Relaxed structures: amorphous La55Si45 oxynitride with 22% N

A learned potential made each cell by melting and quenching, and DFT then relaxed it at 0 K.

A cell of the glass, with its volume free (La21N13O46Si17), relaxed in r2SCAN+rVV10:
97
Lattice="11.1894 0 0 0 11.1894 0 0 0 11.1894" pbc="T T T"
N 7.678 4.127 0.043
La 9.502 2.573 0.212
Si 9.266 10.766 0.2
N 2.195 0.312 0.273
O 0.718 6.914 0.289
O 4.888 1.26 0.541
O 9.725 9.162 0.55
Si 0.719 0.508 1.098
O 2.941 2.798 1.114
Si 3.375 1.151 1.166
O 7.334 8.368 1.195
Si 1.244 3.48 1.286
Si 5.908 9.167 1.294
La 2.952 6.955 1.413
N 8.62 0.442 1.495
La 10.028 6.668 1.571
O 10.744 4.178 1.659
Si 7.441 4.374 1.715
O 0.634 1.989 1.873
O 4.721 8.352 2.005
O 5.92 3.777 2.18
O 1.898 4.663 2.209
O 7.688 5.862 2.309
O 6.177 10.316 2.456
O 0.39 10.761 2.453
O 3.22 0.814 2.76
N 8.482 3.368 2.768
O 2.163 8.834 2.797
La 6.963 1.385 2.868
La 8.567 9.477 2.964
O 10.758 8.306 3.133
Si 10.031 3.923 3.165
La 3.792 3.74 3.278
O 3.902 6.073 3.339
Si 0.764 9.375 3.34
O 9.995 5.466 3.764
La 4.18 9.935 3.754
O 11.023 3.178 4.21
O 5.191 1.396 4.464
La 1.015 1.225 4.604
O 8.022 11.036 4.581
La 7.413 5.353 4.738
O 8.192 7.687 4.675
Si 3.817 6.43 4.917
O 0.853 9.983 4.862
O 3.038 2.587 5.353
O 3.574 8.012 5.351
O 2.565 5.486 5.457
Si 4.106 1.346 5.644
La 0.226 5.457 5.633
N 5.247 5.863 5.61
O 5.794 9.944 5.594
O 3.128 0.053 5.746
Si 7.269 10.568 5.979
Si 8.666 7.838 6.243
O 6.766 3.502 6.418
N 10.286 7.431 6.59
O 9.645 4.12 6.685
O 11.09 1.664 6.781
La 5.641 7.926 6.9
N 8.079 9.318 6.872
O 4.884 1.72 7.049
O 7.731 6.618 6.973
La 2.122 9.285 6.981
N 7.362 0.669 7.091
La 4.081 4.214 7.096
Si 6.546 2.112 7.213
Si 10.624 3.084 7.476
O 0.824 3.952 7.743
La 9.602 11.072 8.063
O 3.488 6.258 8.205
Si 10.505 7.472 8.269
O 1.108 10.617 8.431
O 0.952 7.486 8.488
O 4.295 9.763 8.481
La 8.006 4.657 8.561
O 6.623 2.52 8.825
O 9.886 2.652 8.886
O 5.652 5.005 8.853
O 10.046 8.882 8.971
O 3.356 3.019 9.119
O 9.732 6.337 9.192
La 1.609 1.651 9.286
Si 4.623 6.176 9.43
N 5.542 7.582 9.375
La 5.994 0.315 9.564
La 1.605 5.459 9.64
Si 4.507 8.87 9.873
N 8.241 10.77 9.996
La 7.866 8.378 10.085
O 3.07 8.435 10.488
La 0.849 9.209 10.469
La 5.095 3.561 10.799
N 3.833 5.579 10.803
O 0.861 3.469 10.87
N 5.539 9.698 10.931
N 10.804 0.324 10.994

A cell of the glass, with its volume free (La21N13O46Si17), relaxed in r2SCAN+rVV10:
97
Lattice="11.238 0 0 0 11.238 0 0 0 11.238" pbc="T T T"
Si 10.668 2.507 0
O 8.749 9.55 0.125
O 9.944 3.818 0.479
La 4.683 0.713 0.767
La 0.302 5.57 0.844
N 5.107 8.047 0.849
O 7.541 1.264 0.891
O 10.772 1.394 1.236
Si 6.072 6.684 1.226
O 3.986 2.882 1.47
O 5.263 5.271 1.526
O 0.171 9.751 1.555
N 2.527 11.069 1.631
La 7.889 4.109 1.687
La 9.358 8.109 2.064
O 9.497 5.724 2.341
La 1.956 2.361 2.373
Si 7.407 0.955 2.464
Si 1.258 10.407 2.576
O 1.452 4.541 2.717
N 6.905 7.082 2.683
O 0.409 7.236 2.741
Si 10.287 1.35 2.821
O 6.216 11.101 2.78
N 8.911 0.401 3.141
La 5.1 8.944 3.103
O 6.921 2.356 3.154
O 10.071 2.884 3.224
O 3.114 7.189 3.34
La 3.857 4.916 3.408
N 0.444 0.54 3.508
Si 1.599 7.643 3.748
N 1.692 9.352 3.916
O 8.766 9.139 4.228
O 3.36 2.72 4.298
Si 6.825 6.644 4.309
La 10.429 4.915 4.412
O 4.009 10.587 4.56
Si 8.9 10.7 4.562
La 5.217 1.38 4.703
O 5.964 5.277 4.681
O 8.253 6.402 5.101
O 6.018 7.893 5.069
Si 0.318 0.535 5.232
Si 2.667 9.987 5.197
O 1.167 6.995 5.252
O 10.232 10.847 5.552
O 7.686 11.173 5.576
O 0.259 2.015 5.816
O 3.216 5.338 5.862
O 1.613 11.043 5.943
O 9.236 4.025 6.209
O 6.73 2.296 6.304
O 0.737 4.637 6.309
Si 1.754 5.891 6.378
O 3.033 8.989 6.418
La 2.492 2.811 6.515
La 8.301 8.346 6.633
O 4.084 1.289 6.742
La 7.219 4.613 6.71
Si 7.46 0.974 6.891
La 4.537 7.144 7.1
O 8.76 1.368 7.743
O 6.739 7.305 7.704
La 10.481 3.036 7.848
O 10.144 7.194 7.774
La 0.909 8.785 7.78
O 6.547 0.074 7.874
N 1.984 6.597 7.917
O 1.241 1.604 8.537
La 4.202 11.05 8.479
N 2.582 3.93 8.87
O 5.962 5.008 8.889
O 8.466 9.253 8.887
O 8.614 5.299 9.016
O 4.433 8.332 9.051
Si 1.728 5.409 9.21
Si 10.068 6.244 9.152
N 0.037 5.069 9.334
O 2.206 9.803 9.398
O 10.801 9.816 9.536
Si 2.158 2.454 9.581
La 7.984 0.416 9.942
O 10.084 1.677 10.021
Si 7.231 5.105 9.956
La 6.499 8.41 9.977
N 3.456 1.544 10.136
Si 9.575 8.894 10.09
O 5.755 10.756 10.361
N 10.059 7.32 10.496
O 7.121 3.653 10.71
La 4.374 4.174 10.712
N 2.41 5.92 10.728
La 0.956 11.145 10.765
O 1.086 2.701 10.99
La 3.062 8.12 10.953
N 7.124 6.294 11.164

A cell of the glass, with its volume free (La21N13O46Si17), relaxed in r2SCAN+rVV10:
97
Lattice="11.2425 0 0 0 11.2425 0 0 0 11.2425" pbc="T T T"
Si 6.802 0.663 0.112
O 6.694 7.474 0.124
O 4.605 8.968 0.122
Si 11.134 0.74 0.356
O 7.022 10.244 0.475
La 2.12 3.434 0.644
O 4.435 4.117 0.775
N 1.961 6.22 0.947
Si 8.175 6.997 0.916
O 0.079 2.149 1.145
N 10.162 10.82 1.156
O 7.393 1.402 1.434
N 8.077 5.395 1.441
N 0.314 8.48 1.398
La 3.128 10.572 1.429
La 4.368 6.656 1.451
O 2.941 1.65 2.017
La 9.102 3.187 2.066
Si 1.406 7.379 2.087
O 8.118 8.045 2.18
Si 10.989 9.813 2.226
La 5.126 2.377 2.255
O 2.833 8.231 2.432
O 5.268 11.023 2.59
La 7.972 10.499 2.764
O 11.114 4.271 2.926
O 1.109 10.663 2.888
O 5.104 6.696 3.488
N 1.029 6.734 3.621
O 3.682 3.739 3.68
La 7.304 6.086 3.713
N 10.18 9.834 3.78
O 7.152 3.456 3.886
Si 11.107 5.567 3.928
O 8.429 1.172 3.957
La 1.732 2.747 4.009
Si 4.946 10.9 4.173
O 9.662 6.281 4.254
Si 0.364 10.582 4.379
O 3.635 10.02 4.516
O 4.648 1.144 4.734
O 6.304 10.104 4.732
Si 7.92 2.348 4.912
La 3.013 7.692 4.874
O 0.509 0.797 5.062
O 0.235 4.817 5.399
O 1.011 9.526 5.411
O 9.235 3.051 5.603
La 4.825 3.391 5.631
La 10.072 8.224 5.64
O 6.41 5.488 5.955
O 6.898 2.125 6.169
N 5.14 8.025 6.249
Si 6.183 9.35 6.229
N 2.449 2.523 6.336
O 3.856 5.709 6.544
O 7.748 8.885 6.541
La 2.702 11.195 6.487
Si 5.313 6.435 6.734
Si 11.038 5.467 6.863
O 0.919 6.723 6.941
La 11.067 2.09 6.999
O 5.354 10.455 7.128
La 7.853 4.135 7.312
N 9.545 6.11 7.267
O 2.346 8.769 7.408
O 0.205 4.271 7.886
Si 1.038 7.996 8.02
O 10.827 8.763 7.982
La 2.737 4.076 8.125
O 1.03 0.476 8.204
N 5.229 3.451 8.327
O 5.797 6.561 8.311
O 9.299 2.671 8.505
La 5.515 1.111 8.617
La 8 7.524 8.595
La 4.137 8.549 8.816
O 3.367 11.092 9.015
O 7.923 5.266 9.386
O 6.403 9.204 9.431
Si 1.999 0.645 9.536
N 1.316 7.627 9.652
O 2.344 2.245 9.761
N 7.541 1.096 9.915
Si 8.989 1.915 9.913
La 10.094 5.025 10.006
O 3.654 6.303 10.032
La 5.746 4.792 10.117
O 1.404 4.9 10.054
O 10.279 0.942 10.174
Si 2.054 6.355 10.504
La 10.828 9.231 10.482
O 9.219 7.35 10.875
O 9.129 3.142 10.992
Si 6.189 9.024 11.019
N 1.332 11.228 10.977
O 5.209 0.93 11.196

A cell of the glass, with its volume free (La21N13O48Si18), relaxed in r2SCAN+rVV10:
100
Lattice="11.3684 0 0 0 11.3684 0 0 0 11.3684" pbc="T T T"
La 6.764 2.669 0.176
O 0.062 6.866 0.391
N 10.839 10.355 0.448
O 2.945 4.929 0.585
O 7.272 0.16 0.651
La 5.533 6.328 1.313
Si 4.047 1.407 1.423
N 2.388 1.807 1.419
La 9.479 8.036 1.433
O 8.97 5.65 1.622
La 11.253 4.978 1.762
O 3.178 7.513 1.95
N 4.444 11.22 1.996
O 7.692 9.347 2.084
Si 10.736 10.684 2.098
O 4.94 2.626 2.151
La 2.52 9.835 2.242
Si 7.692 10.961 2.161
O 9.284 0.142 2.344
O 0.056 2.713 2.364
Si 1.257 1.634 2.683
O 7.732 3.552 2.787
N 0.608 0.113 2.937
La 3.029 4.014 2.876
O 10.665 9.303 3.036
Si 8.38 5.093 3.084
O 7.082 6.101 3.307
N 6.845 0.287 3.447
N 1.367 5.872 3.374
Si 2.654 6.986 3.459
Si 5.221 11.094 3.546
La 9.561 2.187 3.596
O 1.904 2.22 4.087
N 4.003 6.099 4.093
N 9.674 4.918 4.189
N 4.785 9.554 4.173
N 2.214 8.357 4.396
O 4.58 0.895 4.523
La 6.136 2.517 4.497
La 6.028 7.456 4.931
O 4.112 3.698 5.198
Si 3.402 9.344 5.152
O 9.855 0.465 5.264
La 0.143 6.419 5.336
La 0.298 10.374 5.252
O 2.603 10.724 5.453
Si 3.844 5.272 5.593
O 8.195 2.322 5.787
La 2.995 1.607 6.159
O 2.335 5.295 6.317
O 7.517 6.24 6.282
Si 9.226 1.257 6.515
O 4.905 5.917 6.596
O 0.142 8.483 6.632
O 4.012 8.763 6.595
O 7.447 8.797 6.593
O 5.467 1.623 6.97
O 10.361 2.352 7.03
La 8.857 4.406 6.968
O 0.909 0.586 7.151
Si 7.94 7.426 7.309
O 0.08 5.237 7.449
La 6.445 10.795 7.444
O 8.623 0.357 7.687
Si 1.598 4.691 7.724
O 9.431 7.019 7.711
N 1.628 3.012 7.843
Si 0.351 1.904 7.919
O 6.76 3.813 7.956
Si 0.462 8.796 8.182
Si 3.562 9.005 8.175
O 1.993 9.514 8.246
Si 5.847 2.502 8.318
O 7.004 7.252 8.692
O 4.44 10.293 8.674
O 4.491 3.191 8.938
La 5.144 5.569 8.917
O 10.896 9.91 8.9
O 3.786 7.673 9.022
O 2.395 5.236 9.058
O 0.695 7.531 9.144
O 9.474 3.953 9.22
O 6.575 1.441 9.347
N 11.189 1.633 9.531
O 7.205 9.765 9.556
La 10.315 6.165 9.737
Si 7.182 8.176 10.093
Si 10.296 2.942 10.234
La 9.087 11.286 10.166
La 1.154 10.93 10.27
La 2.55 3.204 10.432
O 8.696 7.836 10.598
O 0.017 3.98 10.917
La 2.293 7.118 10.926
La 5.208 10.372 11.031
O 5.988 4.788 11.128
N 5.897 7.933 11.139
O 4.469 1.471 11.209
O 9.163 2.235 11.186
O 2.781 9.609 11.317

A cell of the glass, with its volume free (La21N13O46Si17), relaxed in r2SCAN+rVV10:
97
Lattice="11.2742 0 0 0 11.2742 0 0 0 11.2742" pbc="T T T"
O 3.016 3.428 0.046
O 4.046 8.437 0.023
O 6.748 9.045 0.07
La 5.425 1.091 0.181
O 7.904 2.329 0.217
La 10.368 5.611 0.262
O 10.363 0.494 0.696
O 5.896 3.946 0.688
O 8.334 7.012 0.753
La 3.662 5.699 0.852
Si 5.357 8.813 0.864
N 1.626 1.176 0.973
Si 0.742 8.171 1.222
La 8.924 9.329 1.193
O 1.726 9.46 1.229
Si 2.679 2.423 1.298
O 5.697 7.202 1.457
O 1.407 6.7 1.554
O 5.183 10.217 1.693
O 3.987 1.689 1.981
Si 7.259 6.769 1.997
O 10.765 4.138 2.099
La 9.172 2.225 2.305
Si 6.165 4.055 2.327
O 2.133 3.495 2.473
N 7.428 5.163 2.482
O 10.987 8.508 2.488
O 4.717 4.652 2.807
La 0.622 11.03 2.819
N 6.725 2.576 2.922
O 9.295 10.946 2.895
Si 0.613 3.538 3.142
N 7.654 7.847 3.196
O 0.113 2.001 3.425
La 4.401 11.218 3.686
La 0.712 7.032 4.213
O 5.224 9.025 4.369
O 8.088 1.088 4.51
Si 6.768 2.132 4.526
N 0.951 4.523 4.486
Si 6.805 8.499 4.515
O 2.329 10.67 4.508
Si 8.852 10.83 4.474
O 2.977 6.67 4.6
La 8.132 5.426 4.732
O 9.725 3.669 4.778
La 3.397 4.489 4.779
N 7.714 9.796 5.048
O 5.362 1.603 5.127
N 10.244 10.857 5.468
Si 10.963 4.432 5.646
O 7.338 3.174 5.658
N 6.874 7.348 5.823
O 5.372 5.031 5.933
N 10.371 6.053 5.928
La 3.712 8.356 6.007
O 1.347 8.348 6.076
La 9.468 1.873 6.372
La 0.97 10.537 6.62
Si 6.067 6.241 6.771
La 8.804 8.88 6.957
N 11.181 3.509 7.075
La 5.849 3.009 7.506
O 3.183 10.406 7.601
O 5.598 0.279 7.747
O 4.915 6.989 7.688
O 8.258 11.183 7.731
O 3.529 1.872 7.807
O 7.063 5.468 7.797
N 2.774 5.161 7.869
La 0.745 6.732 7.914
Si 4.012 0.387 8.233
O 8.397 2.678 8.259
La 9.35 4.801 8.333
O 6.778 9.14 8.34
O 11.265 9.074 8.465
Si 6.855 10.745 8.474
Si 3.699 6.306 8.677
La 1.659 3.319 8.928
O 2.751 7.661 8.862
N 9.339 7.259 9.015
O 0.168 5.153 9.619
O 0.707 0.337 9.745
Si 10.246 8.547 9.698
La 9.127 0.968 9.812
O 6.036 2.903 9.754
O 3.961 0.176 9.858
La 6.985 7.207 9.855
O 6.928 0.108 9.963
O 4.572 5.922 10
O 9.282 9.787 10.133
La 2.326 9.676 10.194
O 8.03 4.791 10.439
O 11.027 2.582 10.547
Si 7.049 3.577 10.825
Si 0.391 1.18 11.137
N 11.143 8.042 11.062
